Relaxed surfaces of NaBiTe2 (Fd-3m)

Miller indices refer to the conventional cell with roughly a = 12.8 Å. A slab's termination, or an adsorbate's site, needn't be the most stable one. Unless it was free, the lattice is the bulk crystal's, which may come from another functional.

A (100) slab (8 Bi, 8 Na and 16 Te atoms), relaxed in r2SCAN:
32
Lattice="9.0577 0 0 0 9.0577 0 0 0 24.5126" pbc="T T F"
Te 6.793 2.136 7.302
Te 6.793 6.922 7.302
Te 2.264 2.262 7.486
Na 4.584 4.529 7.515
Na 9.002 4.529 7.515
Te 2.264 6.795 7.486
Bi 4.621 0 7.657
Bi 8.966 0 7.657
Na 6.793 2.294 10.435
Na 6.793 6.764 10.435
Bi 2.264 2.367 10.498
Bi 2.264 6.691 10.498
Te 0.031 0 10.597
Te 4.498 0 10.597
Te 0.06 4.529 10.698
Te 4.469 4.529 10.698
Te 2.264 2.325 13.814
Te 2.264 6.733 13.814
Te 6.793 2.295 13.915
Te 6.793 6.762 13.915
Bi 0.102 4.529 14.015
Bi 4.427 4.529 14.015
Na 0.029 0 14.078
Na 4.499 0 14.078
Bi 6.793 2.172 16.855
Bi 6.793 6.885 16.855
Na 2.264 2.209 16.997
Te 4.531 4.529 17.027
Te 9.056 4.529 17.027
Na 2.264 6.849 16.997
Te 4.657 0 17.21
Te 8.929 0 17.21

A (110) slab (12 Bi, 12 Na and 24 Te atoms), relaxed in r2SCAN:
48
Lattice="9.0577 0 0 0 12.8095 0 0 0 28.4065" pbc="T T F"
Te 4.539 3.176 7.464
Te 4.519 9.633 7.464
Na 4.529 6.405 7.574
Bi 4.529 0 7.719
Te 6.779 0.104 9.522
Te 2.278 12.705 9.522
Na 2.343 3.15 9.682
Bi 6.465 3.24 9.701
Te 2.267 6.416 9.742
Te 6.791 6.394 9.742
Bi 2.593 9.57 9.701
Na 6.714 9.66 9.682
Na 4.529 0 11.84
Te 9.036 3.239 11.903
Bi 0 6.405 11.946
Bi 4.529 6.405 11.884
Te 0.021 9.571 11.903
Na 0 0 11.977
Te 4.6 3.245 11.987
Te 4.458 9.565 11.987
Te 6.798 0.048 14.245
Na 2.106 3.202 14.203
Bi 6.989 3.202 14.203
Te 6.798 6.356 14.161
Te 2.259 6.453 14.161
Bi 2.069 9.607 14.203
Na 6.951 9.607 14.203
Te 2.259 12.761 14.245
Te 4.6 3.16 16.42
Na 0 6.405 16.43
Te 4.458 9.649 16.42
Bi 0 0 16.46
Bi 4.529 0 16.522
Te 9.036 3.166 16.503
Te 0.021 9.643 16.503
Na 4.529 6.405 16.566
Te 6.791 0.011 18.665
Bi 6.465 3.165 18.705
Na 2.343 3.255 18.724
Bi 2.593 9.645 18.705
Na 6.714 9.554 18.724
Te 2.267 12.798 18.665
Te 6.779 6.3 18.884
Te 2.278 6.509 18.884
Bi 4.529 6.405 20.687
Na 4.529 0 20.832
Te 4.539 3.229 20.943
Te 4.519 9.581 20.943

A (210) slab (16 Bi, 16 Na and 32 Te atoms), relaxed in r2SCAN:
64
Lattice="12.8095 0 0 -6.4047 14.3214 0 0 0 24.9596" pbc="T T F"
Te 6.534 7.206 7.268
Te 9.518 0.032 7.481
Te 3.161 0.103 7.465
Te 0.247 7.131 7.53
Na -0.04 0.089 7.583
Bi 6.436 0.087 7.748
Na 3.411 7.279 7.708
Bi 9.347 7.316 7.709
Te 6.283 2.811 8.663
Te 3.153 10.175 8.805
Na 6.384 9.864 8.907
Te -3.174 9.976 8.864
Bi 3.173 2.552 9.042
Na 9.532 2.757 8.969
Te 0.003 2.913 8.963
Bi 0.205 9.727 8.994
Na 6.417 5.864 10.084
Bi 3.207 12.951 10.136
Bi 0.161 5.709 10.208
Te 9.647 5.795 10.22
Na -3.269 12.954 10.182
Te -0.001 12.933 10.267
Te 6.31 12.894 10.346
Te 3.215 5.701 10.467
Na 6.415 1.515 11.604
Na 3.224 8.682 11.607
Bi -0.187 1.456 11.73
Bi -3.275 8.621 11.745
Te -0.021 8.599 11.704
Te 9.631 1.415 11.814
Te 3.185 1.468 11.804
Te 6.459 8.61 11.834
Te 0.054 4.28 13.125
Te 3.226 11.475 13.146
Bi 3.13 4.269 13.215
Te -3.22 11.422 13.156
Bi 6.218 11.433 13.23
Te 6.383 4.29 13.256
Na 9.629 4.208 13.353
Na 0.01 11.374 13.356
Te -3.189 7.189 14.493
Te 6.31 14.317 14.614
Te 3.242 7.094 14.74
Te -0.001 14.277 14.693
Bi 6.566 7.18 14.752
Na -3.269 14.257 14.778
Bi 3.207 14.26 14.824
Na 0.013 7.025 14.876
Bi -3.232 10.337 15.918
Bi 6.609 3.163 15.966
Te 6.408 9.976 15.997
Na 3.127 10.132 15.991
Te 3.231 2.914 16.095
Na -0.021 3.025 16.052
Te 9.558 2.714 16.155
Te -0.122 10.078 16.297
Bi 0.032 12.802 17.211
Bi 2.942 5.574 17.251
Na 9.816 5.611 17.251
Te 6.652 5.759 17.43
Na 6.364 12.8 17.376
Te -3.244 12.786 17.495
Te 3.113 12.858 17.479
Te 0.13 5.683 17.692

A (311) slab (12 Bi, 12 Na and 24 Te atoms), relaxed in r2SCAN with the first 20 atoms held:
48
Lattice="9.0577 0 0 -4.5288 15.0204 0 0 0 28.3377" pbc="T T F"
Te -0.06 2.749 12.199
Te 4.589 2.749 12.199
Te 2.264 10.314 12.225
Te -2.264 10.278 12.302
Na 2.264 4.779 13.203
Bi 6.793 4.779 13.203
Bi 0 12.289 13.203
Bi 4.529 12.289 13.203
Te 2.264 14.301 14.104
Te -0.06 6.809 14.207
Te 4.589 6.809 14.207
Te -2.264 14.265 14.182
Na 0 1.365 15.134
Na 4.529 1.365 15.134
Bi -2.264 8.876 15.134
Na 2.264 8.876 15.134
Te 6.793 3.487 16.087
Te -0.06 10.942 16.061
Te 4.589 10.942 16.061
Te 2.264 3.45 16.164
Na 0.075 0.334 7.834
Te 2.253 2.381 8.293
Te 6.758 2.072 8.443
Bi 0.027 3.961 9.519
Bi 4.41 4.15 9.622
Na -2.247 11.85 9.687
Te 2.249 6.114 10.282
Te 4.485 13.634 10.335
Te 6.741 6.197 10.508
Te -0.002 13.648 10.465
Na 2.266 0.697 10.969
Bi 6.767 0.509 11.05
Na 4.387 8.18 11.325
Na 0.101 8.183 11.351
Bi -2.311 13.073 16.845
Na 2.281 13.07 16.904
Bi 4.623 5.432 16.98
Bi -0.136 5.572 17.07
Te 6.741 7.495 17.974
Te -4.427 14.994 18.051
Te -0.11 14.972 18.091
Te 2.264 7.426 18.174
Bi 2.28 1.955 18.703
Na -0.052 9.414 18.653
Na 6.783 1.848 18.772
Te 0.007 4.08 19.91
Te 4.509 4.062 19.898
Bi 2.266 5.724 20.551
